Relaxed point defects in Bi14Mo5O36 (C2)

Each is one defect in a periodic cell, named by the atoms that it adds and removes. Nearby atoms may have rearranged, and its site needn't be the most stable one. Unless it was free, the lattice is the bulk crystal's, which may come from another functional.

One interstitial Zn atom (Bi28Mo10O72Zn, charge -1, atomic moments summing to 0.9 μB), loosely relaxed in r2SCAN:
111
Lattice="1.4571 -5.6649 -8.5403 -1.4571 -5.6649 8.5403 -17.2408 -2.8325 -0.0618" pbc="T T T"
O -13.632 -7.672 -7.697
O -0.462 -6.3 -6.759
Bi -9.865 -8.529 -6.531
O -3.221 -7.706 -6.389
Bi -15.386 -8.452 -5.788
O -5.984 -6.263 -5.532
O -8.458 -7.389 -5.373
O -11.248 -7.289 -5.344
O -13.905 -6.994 -4.869
Bi -3.882 -5.624 -4.88
O -13.836 -9.866 -4.818
Bi -6.579 -8.162 -4.535
O 0.675 -7.181 -4.27
O 0.701 -4.374 -4.262
Bi -9.364 -5.488 -4.112
O -2.048 -7.057 -3.85
Bi -12.175 -8.641 -3.814
O -2.016 -4.14 -3.76
Bi -14.885 -11.303 -3.434
Bi -14.891 -5.601 -3.397
O -4.775 -7.063 -3.345
O -4.599 -10.05 -3.216
O -9.963 -9.093 -3.215
O -4.732 -4.36 -3.245
Bi -0.475 -5.655 -2.855
O -7.46 -7.176 -2.785
O -7.637 -10.07 -2.675
O -7.576 -4.454 -2.72
O -12.593 -10.666 -2.355
Bi -3.177 -8.467 -2.407
O -12.516 -5.005 -2.339
Bi -3.187 -2.94 -2.283
Bi -5.94 -5.712 -1.922
O -15.528 -9.297 -1.826
Bi -8.707 -2.877 -1.687
Bi -8.747 -8.511 -1.605
O -10.507 -6.814 -1.638
O -13.49 -7.469 -1.539
O -16.438 -12.293 -1.391
O -16.69 -6.579 -1.435
O -1.913 -10.351 -0.97
Mo -11.685 -11.338 -0.929
O -1.206 -7.535 -0.907
Mo -11.597 -5.614 -0.91
O -2.359 -4.908 -0.738
O -1.236 -1.676 -0.656
O -5.475 -9.343 -0.633
Mo -14.464 -8.571 -0.583
O -5.127 -3.413 -0.645
O -10.579 -10.026 -0.451
Mo -14.358 -2.864 -0.545
O -4.104 -6.997 -0.374
O -10.444 -4.379 -0.405
Mo 0 -8.511 -0.056
Mo -17.227 -5.588 -0.057
O -13.308 -9.723 0.136
O -13.18 -4.011 0.132
O -6.747 -1.283 0.245
Mo -2.729 -11.143 0.423
O -6.851 -7.358 0.598
O -12.145 -6.424 0.609
Mo -3.026 -5.84 0.604
O -15.913 -4.615 0.622
O -12.102 -12.047 0.687
O -16.062 -10.276 0.664
O -15.144 -7.616 0.77
Mo -5.726 -2.615 0.832
Mo -5.239 -8.391 0.91
O -3.633 -9.82 1.224
Zn -7.98 -8.937 1.24
Bi -8.726 -11.47 1.314
O -0.683 -9.452 1.302
O -0.638 -3.674 1.368
Bi -8.411 -5.725 1.536
O -3.933 -4.662 1.541
O -1.723 -6.461 1.649
O -6.891 -3.716 1.593
Bi -11.379 -8.652 1.801
O -9.38 -7.637 2.019
O -4.24 -7.322 2.101
Bi -14.059 -11.47 2.225
Bi -13.961 -5.817 2.207
O -6.162 -9.293 2.307
O -9.946 -10.206 2.735
Bi -16.801 -8.456 2.717
O -9.779 -4.522 2.832
O -12.541 -7.301 3.157
O -12.616 -10.08 3.273
Bi -2.355 -8.406 3.341
O -7.382 -6.203 3.292
O -12.563 -4.362 3.275
Bi -2.385 -2.747 3.275
O -15.271 -6.998 3.645
O -15.285 -9.878 3.733
Bi -5.104 -5.737 3.801
O -17.961 -10.002 4.191
Bi -7.784 -8.252 4.195
O -0.724 -4.328 4.219
Bi -10.748 -5.364 4.551
Bi -13.532 -8.625 4.69
O -3.433 -7.018 4.809
O -3.366 -4.134 4.765
O -11.36 -9.039 5.238
O -6.088 -7.259 5.208
O -9.019 -7.165 5.625
Bi -1.853 -5.581 5.724
Bi -7.361 -5.53 6.635
O -16.811 -9.253 6.698
O -11.996 -6.795 6.863
O -14.835 -7.35 7.112
O -5.43 -6.49 8.236

One interstitial Zn atom (Bi28Mo10O72Zn, charge +1, atomic moments summing to 0.9 μB), loosely relaxed in r2SCAN:
111
Lattice="1.4571 -5.6649 -8.5403 -1.4571 -5.6649 8.5403 -17.2408 -2.8325 -0.0618" pbc="T T T"
O -13.524 -7.747 -7.664
O -0.558 -6.342 -6.755
Bi -9.826 -8.395 -6.612
O -3.291 -7.819 -6.288
Bi -15.357 -8.507 -5.809
O -8.291 -7.081 -5.706
O -5.801 -6.184 -5.434
O -11.126 -7.174 -5.327
O -13.83 -7.017 -4.901
O -13.796 -9.839 -4.772
Bi -3.616 -5.828 -4.752
Bi -6.472 -8.13 -4.593
O -16.493 -10.047 -4.364
O -16.471 -7.2 -4.303
Bi -9.355 -5.485 -4.121
Bi -12.139 -8.543 -3.851
O -1.957 -7.121 -3.801
O -1.88 -4.166 -3.645
Bi -14.859 -11.324 -3.375
O -4.64 -7.191 -3.372
Bi -14.865 -5.704 -3.392
O -9.843 -8.89 -3.251
O -4.627 -4.357 -3.292
O -7.382 -7.179 -2.867
O -7.583 -10.108 -2.763
Bi -0.42 -5.697 -2.786
Bi -3.211 -8.633 -2.353
O -12.265 -5.07 -2.439
O -12.523 -10.605 -2.339
O -7.696 -4.641 -2.297
Bi -3.127 -3.025 -2.189
Bi -5.911 -5.706 -1.834
O -15.578 -9.414 -1.657
O -13.652 -7.393 -1.69
Bi -8.57 -8.498 -1.595
O -15.488 -3.752 -1.627
Bi -8.593 -2.863 -1.535
O -10.36 -6.802 -1.424
O -16.432 -6.742 -1.432
O -16.49 -12.3 -1.28
Mo -11.543 -11.254 -0.982
O -2.381 -5.069 -1.041
O -2.158 -10.547 -0.94
Mo -11.518 -5.575 -0.898
O -5.421 -9.236 -0.839
O -1.233 -7.495 -0.787
O -1.13 -2.001 -0.779
Mo -14.576 -8.401 -0.592
O -5.142 -3.526 -0.616
Mo -14.343 -2.876 -0.59
O -10.462 -9.945 -0.457
O -10.424 -4.315 -0.331
O -4.101 -1.1 -0.184
Mo -17.187 -5.859 -0.047
O -13.135 -4.041 -0.004
Mo -0.025 -8.498 0.05
O -13.362 -9.435 0.197
O -3.992 -7.126 0.182
O -6.811 -1.33 0.232
O -6.761 -6.987 0.272
O -12.151 -11.973 0.547
Mo -2.967 -11.245 0.493
O -12.264 -6.47 0.525
Mo -2.765 -5.859 0.545
Mo -5.609 -8.405 0.727
O -15.271 -7.483 0.81
Mo -5.722 -2.616 0.815
O -16.098 -10.338 0.888
O -16.172 -4.818 0.975
O -0.857 -4.087 1.107
O -3.973 -10.009 1.268
O -0.777 -9.519 1.291
O -7.077 -9.429 1.447
Bi -8.441 -5.688 1.548
O -3.673 -4.735 1.502
O -6.903 -3.735 1.528
Bi -8.512 -11.12 1.591
Bi -11.56 -8.387 1.553
O -1.668 -6.613 1.757
Bi -14.025 -11.407 2.221
Bi -14.103 -5.723 2.237
O -9.87 -7.165 2.361
O -5.187 -8.005 2.629
Bi -16.806 -8.535 2.758
O -9.711 -4.212 2.827
O -12.698 -7.318 3.038
O -9.622 -9.933 3.08
O -12.479 -10.037 3.219
O -7.32 -6.188 3.226
O -12.533 -4.242 3.229
Bi -2.321 -2.821 3.321
Bi -2.296 -8.494 3.398
O -15.19 -9.876 3.732
O -15.28 -6.964 3.689
Bi -5.005 -5.757 3.745
Bi -7.063 -8.393 3.753
Zn -9.894 -8.105 4.021
O -17.909 -10.067 4.226
O -17.955 -7.205 4.226
Bi -10.757 -5.14 4.442
Bi -13.525 -8.623 4.633
O -3.334 -7.014 4.745
O -3.351 -4.16 4.818
O -11.198 -8.946 5.238
O -5.964 -7.177 5.225
O -6.048 -4.434 5.224
O -8.876 -7.4 5.552
Bi -1.848 -5.653 5.772
Bi -7.375 -5.723 6.434
O -14.947 -7.418 6.896
O -11.889 -6.75 6.853

One interstitial Cu atom (Bi28CuMo10O72, charge +1), loosely relaxed in r2SCAN:
111
Lattice="1.4571 -5.6649 -8.5403 -1.4571 -5.6649 8.5403 -17.2408 -2.8325 -0.0618" pbc="T T T"
O -13.638 -7.637 -7.675
Bi -10.057 -8.525 -6.938
O -0.372 -6.48 -6.803
O -8.343 -7.249 -6.301
O -3.406 -7.865 -6.187
Bi -15.393 -8.486 -5.814
O -11.231 -7.321 -5.482
O -5.95 -6.248 -5.27
O -13.858 -6.994 -4.876
O -13.82 -9.858 -4.807
Bi -3.701 -5.756 -4.753
Cu -8.939 -7.774 -4.603
Bi -6.203 -8.318 -4.34
O 0.71 -7.207 -4.269
O 0.722 -4.35 -4.261
Bi -9.344 -5.102 -3.964
Bi -12.188 -8.592 -3.906
O -2.002 -7.038 -3.783
O -1.96 -4.163 -3.724
Bi -14.912 -11.317 -3.395
Bi -14.916 -5.653 -3.399
O -4.664 -9.995 -3.267
O -9.778 -8.888 -3.303
O -4.661 -7.164 -3.253
O -4.667 -4.4 -3.254
O -7.404 -7.217 -2.835
Bi -0.442 -5.638 -2.789
O -7.496 -10.047 -2.734
O -7.624 -4.369 -2.595
O -12.436 -10.641 -2.381
O -12.37 -5.061 -2.426
Bi -3.225 -2.936 -2.288
Bi -3.143 -8.59 -2.236
Bi -5.918 -5.582 -1.899
O -15.422 -9.305 -1.762
O -15.562 -3.717 -1.73
Bi -8.59 -8.547 -1.573
Bi -8.683 -2.712 -1.568
O -13.406 -7.372 -1.512
O -10.363 -6.812 -1.493
O -16.454 -12.39 -1.336
O -16.523 -6.655 -1.339
Mo -11.571 -11.178 -0.906
O -2.226 -10.524 -0.911
O -1.151 -7.556 -0.88
Mo -11.551 -5.634 -0.932
O -2.197 -4.83 -0.928
O -1.252 -1.854 -0.81
O -5.177 -9.22 -0.652
O -5.181 -3.525 -0.689
Mo -14.364 -8.511 -0.569
Mo -14.498 -2.826 -0.61
O -10.472 -4.303 -0.453
O -10.476 -9.9 -0.348
O -4.034 -6.843 -0.196
Mo -17.219 -11.391 -0.066
O -4.071 -1.201 -0.079
O -13.281 -3.974 0.015
Mo -0.049 -2.864 0.013
O -13.187 -9.669 0.095
O -6.781 -7.147 0.349
O -6.813 -1.444 0.339
O -12.21 -12.088 0.526
Mo -2.885 -11.357 0.536
Mo -2.87 -5.687 0.499
O -12.102 -6.325 0.655
O -16.047 -10.362 0.77
O -16.119 -4.682 0.815
Mo -5.635 -8.39 0.884
O -15.054 -7.673 0.856
Mo -5.71 -2.733 0.854
O -0.762 -9.511 1.278
O -0.794 -3.856 1.292
O -3.815 -10.205 1.491
O -3.825 -4.574 1.471
O -6.876 -3.912 1.492
Bi -8.528 -11.285 1.635
Bi -8.571 -5.637 1.556
O -6.739 -9.518 1.689
O -1.799 -6.514 1.66
Bi -11.354 -8.42 1.912
Bi -14.054 -11.426 2.21
Bi -14.065 -5.773 2.207
O -4.697 -7.733 2.29
Bi -16.847 -8.49 2.733
O -9.728 -7.164 2.731
O -9.806 -4.337 2.762
O -9.736 -9.937 2.912
O -12.633 -7.202 3.208
O -7.356 -6.148 3.181
O -12.546 -9.948 3.271
Bi -2.382 -8.475 3.322
O -12.566 -4.36 3.252
Bi -2.378 -2.806 3.348
O -15.284 -9.863 3.748
O -15.319 -6.997 3.658
Bi -5.107 -5.762 3.765
Bi -7.956 -8.1 4.024
O -0.744 -7.203 4.259
O -0.739 -4.362 4.277
Bi -10.805 -5.363 4.355
Bi -13.644 -8.565 4.695
O -3.453 -7.046 4.735
O -3.394 -4.159 4.846
O -6.154 -7.12 5.227
O -11.326 -8.805 5.285
O -8.933 -7.107 5.682
Bi -1.895 -5.672 5.744
Bi -7.333 -5.624 6.607
O -15.045 -7.409 6.887
O -11.845 -6.663 6.982

One interstitial Cu atom (Bi28CuMo10O72, charge +3), loosely relaxed in r2SCAN:
111
Lattice="1.4571 -5.6649 -8.5403 -1.4571 -5.6649 8.5403 -17.2408 -2.8325 -0.0618" pbc="T T T"
O -13.535 -7.72 -7.8
Bi -9.956 -8.653 -6.788
O -0.419 -6.482 -6.841
O -3.327 -7.843 -6.181
O -8.511 -7.016 -6.232
Cu -9.787 -5.747 -5.884
Bi -15.415 -8.566 -5.833
O -11.045 -7.07 -5.54
O -5.965 -6.231 -5.285
O -13.866 -7.029 -5
O -13.814 -9.886 -4.824
Bi -3.682 -5.729 -4.703
O -16.489 -7.212 -4.351
Bi -6.279 -8.252 -4.268
O 0.724 -7.203 -4.301
Bi -12.18 -8.618 -3.871
O -2.007 -7.043 -3.797
O -1.948 -4.152 -3.733
Bi -14.909 -5.733 -3.451
Bi -14.911 -11.348 -3.409
O -4.692 -9.955 -3.294
Bi -8.952 -5.403 -3.347
O -9.913 -8.962 -3.173
O -4.674 -7.152 -3.238
O -4.622 -4.411 -3.159
Bi -0.433 -5.663 -2.81
O -7.524 -9.994 -2.713
O -7.41 -7.146 -2.733
O -12.535 -10.487 -2.464
O -12.386 -5.022 -2.404
Bi -3.137 -8.593 -2.263
Bi -3.152 -2.928 -2.27
O -7.558 -4.378 -2.11
O -13.529 -7.513 -1.779
O -15.562 -9.44 -1.656
Bi -5.7 -5.597 -1.688
O -15.487 -3.787 -1.671
Bi -8.658 -8.53 -1.553
O -10.127 -6.45 -1.617
Bi -8.778 -2.541 -1.52
O -16.528 -12.338 -1.353
O -16.414 -6.733 -1.378
Mo -11.614 -11.134 -1.029
O -2.273 -10.574 -0.994
O -2.201 -4.841 -0.984
O -1.223 -7.511 -0.901
Mo -11.502 -5.422 -0.925
O -1.138 -1.942 -0.843
O -5.201 -9.164 -0.653
Mo -14.335 -2.895 -0.683
Mo -14.417 -8.53 -0.648
O -5.006 -3.582 -0.58
O -10.469 -9.953 -0.38
O -10.444 -4.122 -0.313
O -3.979 -6.806 -0.102
Mo -17.219 -5.809 -0.076
O -4.106 -1.13 -0.069
O -13.211 -9.666 0
Mo -0.072 -8.544 -0.027
O -13.117 -4.044 -0.018
O -12.184 -12.098 0.345
O -6.799 -1.504 0.335
O -12.047 -6.413 0.445
Mo -2.904 -11.294 0.526
O -6.734 -7.117 0.46
Mo -2.736 -5.677 0.525
O -15.004 -7.664 0.816
O -16.151 -10.435 0.883
Mo -5.605 -8.396 0.934
O -16.102 -4.841 0.903
Mo -5.642 -2.74 0.892
O -0.884 -9.583 1.155
O -0.807 -4.014 1.181
Bi -8.37 -11.271 1.531
O -3.831 -10.115 1.463
O -1.686 -6.591 1.648
Bi -8.511 -5.61 1.558
O -3.644 -4.606 1.572
O -6.753 -3.937 1.576
O -6.735 -9.535 1.72
Bi -11.3 -8.393 1.783
Bi -14.249 -11.403 2.09
Bi -14.104 -5.82 2.227
O -4.689 -7.746 2.359
O -9.595 -7.258 2.578
O -9.911 -10.128 2.707
Bi -16.844 -8.532 2.73
O -9.753 -4.226 2.776
O -12.482 -10.075 2.983
O -12.576 -7.272 3.129
O -7.367 -6.093 3.249
O -12.547 -4.294 3.245
Bi -2.372 -8.467 3.312
Bi -2.384 -2.812 3.324
O -15.183 -9.919 3.664
O -15.259 -7.023 3.671
Bi -5.068 -5.741 3.776
Bi -7.91 -8.027 4.035
O -17.929 -10.043 4.189
O -0.727 -4.372 4.252
Bi -10.74 -5.218 4.462
Bi -13.544 -8.633 4.615
O -3.409 -7.019 4.726
O -3.386 -4.164 4.835
O -6.142 -7.106 5.239
O -11.299 -9.07 5.42
O -8.951 -7.077 5.661
Bi -1.873 -5.668 5.736
Bi -7.297 -5.59 6.598
O -14.96 -7.496 6.721
O -11.923 -6.562 6.668

One interstitial Cu atom (Bi28CuMo10O72, charge -1), loosely relaxed in r2SCAN:
111
Lattice="1.4571 -5.6649 -8.5403 -1.4571 -5.6649 8.5403 -17.2408 -2.8325 -0.0618" pbc="T T T"
O -13.805 -7.645 -7.607
Bi -9.797 -8.476 -6.654
O -0.42 -6.417 -6.745
O -3.224 -7.837 -6.282
Bi -15.391 -8.457 -5.764
O -8.186 -7.238 -5.786
O -5.784 -6.397 -5.521
O -11.179 -7.275 -5.44
O -13.808 -9.866 -4.836
O -13.867 -6.972 -4.814
Bi -3.658 -5.786 -4.781
Bi -6.488 -8.246 -4.551
O -16.489 -7.173 -4.28
O 0.708 -7.187 -4.257
Bi -9.164 -5.394 -4.098
Bi -12.098 -8.575 -3.892
O -2.017 -7.031 -3.821
O -1.917 -4.134 -3.726
Bi -14.921 -11.273 -3.408
O -9.845 -9.038 -3.301
O -4.737 -7.153 -3.316
Bi -14.87 -5.613 -3.329
O -7.257 -4.596 -3.339
O -4.529 -4.448 -3.21
O -7.49 -7.253 -2.875
Bi -0.465 -5.624 -2.779
O -7.624 -10.225 -2.601
Bi -3.273 -8.64 -2.269
O -12.446 -5.005 -2.274
Bi -3.174 -2.944 -2.284
O -13.117 -10.1 -2.129
Bi -5.921 -5.678 -2.054
O -15.652 -9.326 -1.645
Bi -8.675 -8.564 -1.627
O -13.49 -7.479 -1.573
O -10.361 -6.788 -1.6
O -16.635 -6.553 -1.461
Bi -8.492 -3.039 -1.417
O -16.553 -12.264 -1.333
O -13.5 -12.555 -1.154
O -2.167 -10.47 -0.964
Mo -11.933 -10.902 -0.948
Mo -11.496 -5.625 -0.889
O -2.122 -4.817 -0.857
O -5.183 -9.213 -0.758
O -1.243 -7.462 -0.767
O -1.254 -1.743 -0.662
O -10.755 -9.639 -0.623
Mo -14.365 -8.658 -0.624
O -5.064 -3.554 -0.62
O -10.389 -4.389 -0.284
O -4.016 -1.123 -0.168
O -3.972 -6.908 -0.148
Mo -0.061 -8.507 0.046
Mo -0.006 -2.814 0.005
O -13.138 -3.709 0.159
O -6.738 -1.448 0.245
O -13.275 -9.825 0.353
O -6.773 -7.244 0.443
Mo -2.83 -11.314 0.489
Mo -2.788 -5.763 0.517
O -11.551 -11.946 0.587
O -12.16 -6.375 0.592
O -15.96 -4.65 0.616
O -15.045 -7.735 0.716
Mo -5.652 -2.725 0.848
O -16.11 -10.401 0.897
Mo -5.615 -8.508 0.871
O -0.848 -9.529 1.276
O -3.816 -10.143 1.364
O -0.619 -3.793 1.364
Bi -8.568 -11.439 1.497
O -3.721 -4.667 1.512
O -6.704 -9.726 1.55
Bi -8.524 -5.701 1.628
O -6.82 -3.836 1.601
O -1.702 -6.515 1.734
Bi -11.329 -8.527 1.888
Bi -14.08 -11.346 2.342
O -4.754 -7.858 2.338
Bi -14.016 -5.792 2.292
O -9.649 -7.302 2.63
O -9.793 -10.031 2.703
Bi -16.79 -8.481 2.786
O -9.712 -4.341 2.862
O -12.567 -7.273 3.231
O -12.502 -9.989 3.309
O -7.363 -6.138 3.289
O -12.568 -4.432 3.314
Bi -2.385 -2.792 3.336
Bi -2.33 -8.444 3.363
O -15.272 -6.982 3.716
O -15.166 -9.892 3.792
Bi -5.153 -5.82 3.757
Bi -7.93 -8.3 4.024
O -17.899 -10.028 4.215
O -0.744 -4.373 4.252
Bi -10.757 -5.395 4.498
Bi -13.402 -8.631 4.786
O -3.379 -7.019 4.757
O -3.361 -4.139 4.848
O -6.092 -7.24 5.202
O -6.078 -4.442 5.271
O -11.246 -9.16 5.444
O -8.855 -7.343 5.707
Bi -1.891 -5.596 5.74
O -12.481 -6.168 6.314
Bi -7.35 -5.737 6.574
O -16.665 -9.058 6.687
Cu -11.652 -7.072 7.934
Mo -15.836 -8.29 8.06

One interstitial Cu atom (Bi28CuMo10O72, charge -3), relaxed in r2SCAN:
111
Lattice="1.4571 -5.6649 -8.5403 -1.4571 -5.6649 8.5403 -17.2408 -2.8325 -0.0618" pbc="T T T"
Mo -1.32 -5.818 -8.051
O -13.618 -7.647 -7.6
O -0.172 -6.604 -6.917
Bi -9.911 -8.534 -6.685
O -3.204 -7.734 -6.198
O -8.162 -7.357 -5.991
Bi -15.287 -8.45 -5.695
O -11.078 -7.205 -5.277
O -5.903 -6.129 -5.291
O -13.8 -6.915 -4.777
Bi -3.674 -5.789 -4.819
O -13.787 -9.774 -4.641
Bi -6.406 -8.309 -4.637
O -16.468 -9.991 -4.281
O 0.715 -4.332 -4.27
Bi -9.373 -5.37 -4.09
O -1.922 -6.951 -3.797
Bi -11.9 -8.574 -3.717
O -1.909 -4.088 -3.7
O -4.589 -7.265 -3.432
Bi -14.855 -11.243 -3.339
Bi -14.85 -5.534 -3.347
O -4.65 -4.39 -3.307
O -9.717 -9.12 -3.198
O -7.291 -7.444 -2.91
Bi -0.436 -5.583 -2.796
O -7.669 -4.641 -2.493
O -12.77 -4.698 -2.374
O -12.395 -10.71 -2.328
Bi -3.179 -8.615 -2.29
Bi -3.306 -2.956 -2.287
O -10.968 -6.624 -1.974
Bi -5.887 -5.804 -1.985
O -15.407 -9.253 -1.655
O -13.668 -7.066 -1.603
Bi -8.403 -8.788 -1.526
Bi -8.7 -2.999 -1.492
O -16.424 -12.375 -1.255
O -16.501 -6.578 -1.291
O -2.087 -4.707 -0.976
Mo -11.521 -11.268 -0.861
O -2.182 -10.5 -0.888
O -1.108 -7.509 -0.856
Mo -11.95 -5.489 -0.904
O -1.245 -1.797 -0.898
O -5.107 -3.662 -0.686
Mo -14.4 -8.307 -0.551
O -5.052 -9.095 -0.457
Mo -14.51 -2.829 -0.532
Cu -9.921 -7.111 -0.443
O -10.724 -4.286 -0.435
O -10.361 -10.032 -0.348
O -3.988 -6.572 -0.194
O -3.972 -1.303 -0.173
Mo -17.205 -11.35 -0.019
O -13.1 -9.347 0.023
Mo -0.069 -2.778 0.013
O -6.732 -6.992 0.066
O -13.366 -4.034 0.14
Mo -2.778 -5.505 0.491
O -6.789 -1.748 0.501
O -12.473 -6.424 0.594
O -12.22 -11.906 0.653
O -16.032 -10.342 0.829
O -16.129 -4.614 0.807
Mo -5.763 -8.261 0.922
O -15.16 -7.613 0.912
Mo -5.502 -2.887 0.929
O -0.75 -9.461 1.324
O -0.817 -3.804 1.265
Bi -8.594 -5.904 1.477
O -3.662 -4.335 1.487
Bi -8.54 -11.364 1.594
O -3.669 -10.446 1.565
O -6.892 -9.476 1.575
O -1.79 -6.436 1.63
Bi -11.163 -8.236 1.754
O -6.42 -4.131 1.764
O -4.578 -7.817 2.192
Bi -14.011 -11.406 2.33
Bi -14.042 -5.72 2.294
O -10.01 -4.444 2.591
O -7.045 -6.924 2.691
O -9.749 -10.026 2.825
Bi -16.814 -8.417 2.784
O -9.654 -7.163 3.02
O -12.598 -7.176 3.15
Bi -2.363 -8.454 3.328
O -12.581 -4.263 3.258
O -12.614 -10.094 3.44
Bi -2.334 -2.744 3.36
O -15.346 -6.922 3.709
O -15.295 -9.753 3.753
Bi -5.229 -5.818 3.755
Bi -7.982 -8.344 4.098
O -17.965 -7.141 4.266
O -0.807 -7.115 4.268
Bi -10.679 -5.439 4.382
Bi -13.515 -8.568 4.731
O -3.529 -6.979 4.675
O -8.595 -4.827 4.815
O -3.392 -4.086 4.811
O -6.305 -7.125 5.221
O -11.327 -9.069 5.349
O -6.014 -4.429 5.379
Bi -1.933 -5.638 5.709
O -8.966 -7.332 5.853
Bi -7.53 -5.629 6.486
O -17.048 -9.299 6.831
O -14.974 -7.418 7.056
O -11.894 -6.885 7.116

One interstitial Cu atom (Bi28CuMo10O72, charge -2, atomic moments summing to 0.9 μB), loosely relaxed in r2SCAN:
111
Lattice="1.4571 -5.6649 -8.5403 -1.4571 -5.6649 8.5403 -17.2408 -2.8325 -0.0618" pbc="T T T"
O -13.79 -7.621 -7.61
Bi -9.81 -8.47 -6.663
O -0.41 -6.416 -6.746
O -3.202 -7.836 -6.284
Bi -15.384 -8.438 -5.766
O -8.21 -7.238 -5.78
O -5.792 -6.44 -5.534
O -11.194 -7.276 -5.446
O -13.827 -9.838 -4.821
O -13.88 -6.942 -4.826
Bi -3.685 -5.804 -4.778
Bi -6.546 -8.261 -4.533
O -16.496 -7.171 -4.283
O 0.704 -7.176 -4.245
Bi -9.171 -5.414 -4.105
Bi -12.092 -8.579 -3.866
O -2.019 -7.027 -3.819
O -1.919 -4.133 -3.73
Bi -14.897 -11.239 -3.391
O -7.256 -4.611 -3.375
O -9.86 -9.032 -3.297
O -4.745 -7.169 -3.312
Bi -14.857 -5.579 -3.333
O -4.533 -4.473 -3.198
O -7.512 -7.259 -2.87
Bi -0.463 -5.622 -2.786
O -7.68 -10.257 -2.512
Bi -3.289 -8.646 -2.265
O -12.487 -4.972 -2.272
Bi -3.192 -2.96 -2.288
O -13.095 -10.102 -2.14
Bi -5.965 -5.714 -2.065
O -15.63 -9.319 -1.65
Bi -8.776 -8.601 -1.551
O -13.481 -7.449 -1.598
O -10.421 -6.783 -1.64
O -16.649 -6.534 -1.468
Bi -8.479 -3.044 -1.415
O -16.548 -12.251 -1.332
O -13.475 -12.596 -1.16
O -2.158 -10.459 -0.957
Mo -11.949 -10.943 -0.923
Mo -11.53 -5.614 -0.902
O -5.178 -9.227 -0.752
O -1.24 -7.455 -0.767
O -2.126 -4.819 -0.848
O -1.266 -1.727 -0.66
Mo -14.344 -8.629 -0.631
O -5.045 -3.556 -0.615
O -10.633 -9.67 -0.539
O -10.404 -4.389 -0.309
O -4.009 -1.116 -0.172
O -3.966 -6.928 -0.143
Mo -0.054 -8.495 0.046
Mo -0.006 -2.789 -0.001
O -13.153 -3.736 0.171
O -6.72 -1.458 0.237
O -13.245 -9.749 0.362
Mo -2.821 -11.312 0.488
O -6.756 -7.246 0.458
Mo -2.791 -5.771 0.519
O -11.505 -12.012 0.588
O -12.169 -6.375 0.587
O -15.958 -4.611 0.592
O -15.049 -7.704 0.696
O -16.105 -10.383 0.894
Mo -5.61 -8.516 0.877
Mo -5.636 -2.731 0.852
O -0.838 -9.518 1.278
O -3.805 -10.142 1.369
O -0.607 -3.765 1.364
Bi -8.579 -11.464 1.48
O -3.725 -4.678 1.516
O -6.697 -9.736 1.555
Bi -8.55 -5.683 1.643
O -6.797 -3.844 1.602
O -1.695 -6.511 1.731
Bi -11.309 -8.576 1.836
Bi -14.079 -11.334 2.346
O -4.751 -7.865 2.35
Bi -13.994 -5.795 2.291
O -9.61 -7.347 2.577
O -9.796 -10.06 2.69
Bi -16.778 -8.465 2.797
O -9.721 -4.333 2.865
O -12.566 -7.266 3.207
O -12.503 -9.99 3.314
O -7.373 -6.132 3.299
O -12.588 -4.435 3.339
Bi -2.38 -2.789 3.345
Bi -2.337 -8.443 3.366
O -15.272 -6.96 3.72
O -15.176 -9.87 3.79
Bi -5.169 -5.824 3.758
Bi -7.936 -8.309 3.991
O -17.904 -10.016 4.212
O -0.752 -4.371 4.25
Bi -10.806 -5.422 4.567
Bi -13.355 -8.577 4.799
O -3.375 -7.014 4.754
O -3.367 -4.135 4.849
O -6.086 -7.255 5.192
O -6.089 -4.453 5.282
O -11.231 -9.161 5.437
O -8.84 -7.365 5.693
Bi -1.889 -5.593 5.732
O -12.411 -6.184 6.247
Bi -7.372 -5.749 6.583
O -16.678 -9.052 6.68
Cu -11.58 -7.012 7.869
Mo -15.837 -8.306 8.06
